Relaxed structures from a DFT study of AlF2 adsorbed on Mo(110)

They can include metastable forms and reference structures, such as a clean host or a free molecule. Learned potentials proposed many of the starting structures, and made any amorphous part.

A slab (AlF2Mo64), relaxed in rev-vdW-DF2 with the first 32 atoms held:
67
Lattice="10.9074 0 0 -3.6358 10.2836 0 0 0 22.5" pbc="T T F"
Mo 0 0 6
Mo 2.727 0 6
Mo 5.454 0 6
Mo 8.181 0 6
Mo -0.909 2.571 6
Mo 1.818 2.571 6
Mo 4.545 2.571 6
Mo 7.272 2.571 6
Mo -1.818 5.142 6
Mo 0.909 5.142 6
Mo 3.636 5.142 6
Mo 6.363 5.142 6
Mo -2.727 7.713 6
Mo 0 7.713 6
Mo 2.727 7.713 6
Mo 5.454 7.713 6
Mo 0.909 1.285 8.226
Mo 3.636 1.285 8.226
Mo 6.363 1.285 8.226
Mo 9.089 1.285 8.226
Mo 0 3.856 8.226
Mo 2.727 3.856 8.226
Mo 5.454 3.856 8.226
Mo 8.181 3.856 8.226
Mo -0.909 6.427 8.226
Mo 1.818 6.427 8.226
Mo 4.545 6.427 8.226
Mo 7.272 6.427 8.226
Mo -1.818 8.998 8.226
Mo 0.909 8.998 8.226
Mo 3.636 8.998 8.226
Mo 6.363 8.998 8.226
Mo 5.467 0.019 10.432
Mo 2.727 0.003 10.466
Mo -0.908 2.567 10.464
Mo 1.819 2.574 10.459
Mo 4.542 2.574 10.462
Mo 7.276 2.577 10.464
Mo 0.9 5.146 10.465
Mo 3.63 5.145 10.466
Mo 6.359 5.142 10.464
Mo 9.086 5.137 10.461
Mo -2.72 7.706 10.465
Mo -0.006 7.705 10.456
Mo 2.73 7.714 10.466
Mo 5.456 7.715 10.459
Mo -3.631 10.279 10.466
Mo 4.548 10.282 10.462
Mo 0.905 1.294 12.601
Mo 3.621 1.29 12.609
Mo 6.352 1.271 12.589
Mo 9.085 1.283 12.599
Mo 0.008 3.836 12.588
Mo 8.166 3.837 12.593
Mo 2.727 3.868 12.605
Mo 5.453 3.851 12.599
Mo 4.553 6.426 12.601
Mo 7.251 6.428 12.589
Mo 1.833 6.454 12.611
Mo -1.797 9.021 12.612
Mo 0.908 8.998 12.605
Mo 3.645 8.985 12.609
Mo 6.372 9.002 12.605
Mo -0.928 6.403 12.664
F -0.865 6.483 14.916
Al 0.159 7.92 14.868
F 0.48 8.376 16.433

A slab (AlF2Mo64), relaxed in rev-vdW-DF2 with the first 32 atoms held:
67
Lattice="10.9074 0 0 -3.6358 10.2836 0 0 0 22.5" pbc="T T F"
Mo 0 0 6
Mo 2.727 0 6
Mo 5.454 0 6
Mo 8.181 0 6
Mo -0.909 2.571 6
Mo 1.818 2.571 6
Mo 4.545 2.571 6
Mo 7.272 2.571 6
Mo -1.818 5.142 6
Mo 0.909 5.142 6
Mo 3.636 5.142 6
Mo 6.363 5.142 6
Mo -2.727 7.713 6
Mo 0 7.713 6
Mo 2.727 7.713 6
Mo 5.454 7.713 6
Mo 0.909 1.285 8.226
Mo 3.636 1.285 8.226
Mo 6.363 1.285 8.226
Mo 9.089 1.285 8.226
Mo 0 3.856 8.226
Mo 2.727 3.856 8.226
Mo 5.454 3.856 8.226
Mo 8.181 3.856 8.226
Mo -0.909 6.427 8.226
Mo 1.818 6.427 8.226
Mo 4.545 6.427 8.226
Mo 7.272 6.427 8.226
Mo -1.818 8.998 8.226
Mo 0.909 8.998 8.226
Mo 3.636 8.998 8.226
Mo 6.363 8.998 8.226
Mo 2.74 7.731 10.432
Mo 2.728 0.003 10.46
Mo 5.451 0.003 10.462
Mo 8.185 0.006 10.464
Mo 1.809 2.575 10.465
Mo 4.539 2.574 10.466
Mo 7.268 2.571 10.464
Mo 9.995 2.566 10.461
Mo -1.811 5.135 10.465
Mo 0.904 5.134 10.457
Mo 3.639 5.143 10.466
Mo 6.365 5.144 10.459
Mo -2.722 7.708 10.466
Mo 0 7.716 10.466
Mo 5.457 7.711 10.462
Mo -3.635 10.28 10.464
Mo 0.917 1.266 12.588
Mo 3.636 1.296 12.605
Mo 6.362 1.28 12.599
Mo 9.076 1.266 12.593
Mo 2.742 3.883 12.612
Mo 5.463 3.855 12.601
Mo 8.159 3.857 12.589
Mo 1.817 6.426 12.605
Mo 4.553 6.415 12.609
Mo 7.282 6.431 12.605
Mo -0.888 6.45 12.613
Mo -1.822 9.006 12.601
Mo 0.894 9.002 12.609
Mo 3.625 8.984 12.589
Mo 6.358 8.996 12.598
Mo -0.017 3.831 12.663
F 0.035 3.921 14.916
Al 1.085 5.34 14.869
F 1.426 5.777 16.436

A slab (AlF2Mo64), relaxed in rev-vdW-DF2 with the first 32 atoms held:
67
Lattice="10.9074 0 0 -3.6358 10.2836 0 0 0 22.5" pbc="T T F"
Mo 0 0 6
Mo 2.727 0 6
Mo 5.454 0 6
Mo 8.181 0 6
Mo -0.909 2.571 6
Mo 1.818 2.571 6
Mo 4.545 2.571 6
Mo 7.272 2.571 6
Mo -1.818 5.142 6
Mo 0.909 5.142 6
Mo 3.636 5.142 6
Mo 6.363 5.142 6
Mo -2.727 7.713 6
Mo 0 7.713 6
Mo 2.727 7.713 6
Mo 5.454 7.713 6
Mo 0.909 1.285 8.226
Mo 3.636 1.285 8.226
Mo 6.363 1.285 8.226
Mo 9.089 1.285 8.226
Mo 0 3.856 8.226
Mo 2.727 3.856 8.226
Mo 5.454 3.856 8.226
Mo 8.181 3.856 8.226
Mo -0.909 6.427 8.226
Mo 1.818 6.427 8.226
Mo 4.545 6.427 8.226
Mo 7.272 6.427 8.226
Mo -1.818 8.998 8.226
Mo 0.909 8.998 8.226
Mo 3.636 8.998 8.226
Mo 6.363 8.998 8.226
Mo 6.376 5.16 10.432
Mo 5.444 0.004 10.465
Mo 8.175 0.003 10.466
Mo 10.904 0 10.464
Mo -0.907 2.573 10.459
Mo 1.825 2.564 10.466
Mo 4.54 2.563 10.456
Mo 7.275 2.573 10.465
Mo -1.815 5.14 10.462
Mo 0.913 5.137 10.466
Mo 3.637 5.144 10.466
Mo -2.723 7.718 10.464
Mo 0.001 7.709 10.464
Mo 2.728 7.715 10.46
Mo 5.451 7.715 10.462
Mo -0.912 10.278 10.461
Mo 0.887 1.286 12.588
Mo 6.378 1.312 12.613
Mo 9.098 1.284 12.601
Mo 8.19 3.844 12.608
Mo 0.01 3.86 12.605
Mo 2.748 3.88 12.612
Mo 5.451 3.857 12.605
Mo -0.913 6.425 12.599
Mo 1.814 6.435 12.6
Mo 4.531 6.431 12.61
Mo 7.261 6.413 12.589
Mo -1.832 8.979 12.593
Mo 0.917 8.979 12.589
Mo 3.636 9.009 12.605
Mo 6.362 8.993 12.599
Mo 3.619 1.26 12.664
F 3.66 1.356 14.917
Al 4.73 2.759 14.868
F 5.085 3.191 16.433

A slab (AlF2Mo64), relaxed in rev-vdW-DF2 with the first 32 atoms held:
67
Lattice="10.9074 0 0 -3.6358 10.2836 0 0 0 22.5" pbc="T T F"
Mo 0 0 6
Mo 2.727 0 6
Mo 5.454 0 6
Mo 8.181 0 6
Mo -0.909 2.571 6
Mo 1.818 2.571 6
Mo 4.545 2.571 6
Mo 7.272 2.571 6
Mo -1.818 5.142 6
Mo 0.909 5.142 6
Mo 3.636 5.142 6
Mo 6.363 5.142 6
Mo -2.727 7.713 6
Mo 0 7.713 6
Mo 2.727 7.713 6
Mo 5.454 7.713 6
Mo 0.909 1.285 8.226
Mo 3.636 1.285 8.226
Mo 6.363 1.285 8.226
Mo 9.089 1.285 8.226
Mo 0 3.856 8.226
Mo 2.727 3.856 8.226
Mo 5.454 3.856 8.226
Mo 8.181 3.856 8.226
Mo -0.909 6.427 8.226
Mo 1.818 6.427 8.226
Mo 4.545 6.427 8.226
Mo 7.272 6.427 8.226
Mo -1.818 8.998 8.226
Mo 0.909 8.998 8.226
Mo 3.636 8.998 8.226
Mo 6.363 8.998 8.226
Mo 0.01 0.018 10.435
Mo 3.622 5.126 10.435
Mo 8.177 0.001 10.461
Mo -0.91 2.574 10.463
Mo 1.816 2.572 10.459
Mo 4.547 2.572 10.467
Mo 7.272 2.57 10.464
Mo 0.906 5.142 10.463
Mo 6.367 5.143 10.472
Mo 9.075 5.152 10.476
Mo 0.001 7.713 10.464
Mo 2.724 7.715 10.461
Mo 5.465 7.704 10.462
Mo 8.181 7.709 10.473
Mo -0.909 10.281 10.467
Mo 1.827 10.277 10.474
Mo 4.505 6.395 12.548
Mo 6.38 9.046 12.549
Mo 0.909 1.282 12.596
Mo 3.622 1.295 12.602
Mo 6.372 1.276 12.6
Mo 9.078 1.294 12.609
Mo 0.009 3.85 12.599
Mo 2.73 3.857 12.596
Mo 5.446 3.851 12.606
Mo 8.172 3.852 12.597
Mo -0.908 6.437 12.597
Mo 1.806 6.435 12.609
Mo -1.816 9.006 12.606
Mo 0.921 8.992 12.599
Mo 7.309 6.401 12.73
Mo 3.652 8.986 12.657
Al 5.496 7.679 14.78
F 6.937 6.66 14.943
F 4.925 8.077 16.288

A slab (AlF2Mo64), relaxed in rev-vdW-DF2 with the first 32 atoms held:
67
Lattice="10.9074 0 0 -3.6358 10.2836 0 0 0 22.5" pbc="T T F"
Mo 0 0 6
Mo 2.727 0 6
Mo 5.454 0 6
Mo 8.181 0 6
Mo -0.909 2.571 6
Mo 1.818 2.571 6
Mo 4.545 2.571 6
Mo 7.272 2.571 6
Mo -1.818 5.142 6
Mo 0.909 5.142 6
Mo 3.636 5.142 6
Mo 6.363 5.142 6
Mo -2.727 7.713 6
Mo 0 7.713 6
Mo 2.727 7.713 6
Mo 5.454 7.713 6
Mo 0.909 1.285 8.226
Mo 3.636 1.285 8.226
Mo 6.363 1.285 8.226
Mo 9.089 1.285 8.226
Mo 0 3.856 8.226
Mo 2.727 3.856 8.226
Mo 5.454 3.856 8.226
Mo 8.181 3.856 8.226
Mo -0.909 6.427 8.226
Mo 1.818 6.427 8.226
Mo 4.545 6.427 8.226
Mo 7.272 6.427 8.226
Mo -1.818 8.998 8.226
Mo 0.909 8.998 8.226
Mo 3.636 8.998 8.226
Mo 6.363 8.998 8.226
Mo 5.467 0.016 10.435
Mo 9.079 5.123 10.434
Mo 2.723 -0.001 10.472
Mo 8.184 0 10.463
Mo -0.907 2.568 10.462
Mo 1.817 2.572 10.463
Mo 4.542 2.57 10.467
Mo 7.273 2.57 10.459
Mo 0.913 5.14 10.461
Mo 3.627 5.148 10.474
Mo 6.363 5.144 10.467
Mo -2.727 7.716 10.472
Mo -0.011 7.721 10.462
Mo 2.729 7.71 10.461
Mo 5.453 7.713 10.464
Mo -3.621 10.273 10.476
Mo -0.927 6.379 12.548
Mo 0.949 9.031 12.549
Mo 0.917 1.29 12.597
Mo 3.642 1.29 12.606
Mo 6.359 1.284 12.597
Mo 9.079 1.292 12.599
Mo 0.013 3.847 12.608
Mo 5.467 3.847 12.602
Mo 2.719 3.866 12.6
Mo 8.181 3.86 12.595
Mo 4.533 6.433 12.6
Mo 7.269 6.42 12.607
Mo 3.648 8.989 12.609
Mo 6.362 8.989 12.597
Mo 1.8 6.44 12.658
Mo -1.855 9.025 12.729
Al -0.056 7.746 14.779
F -1.493 8.771 14.944
F 0.51 7.348 16.289
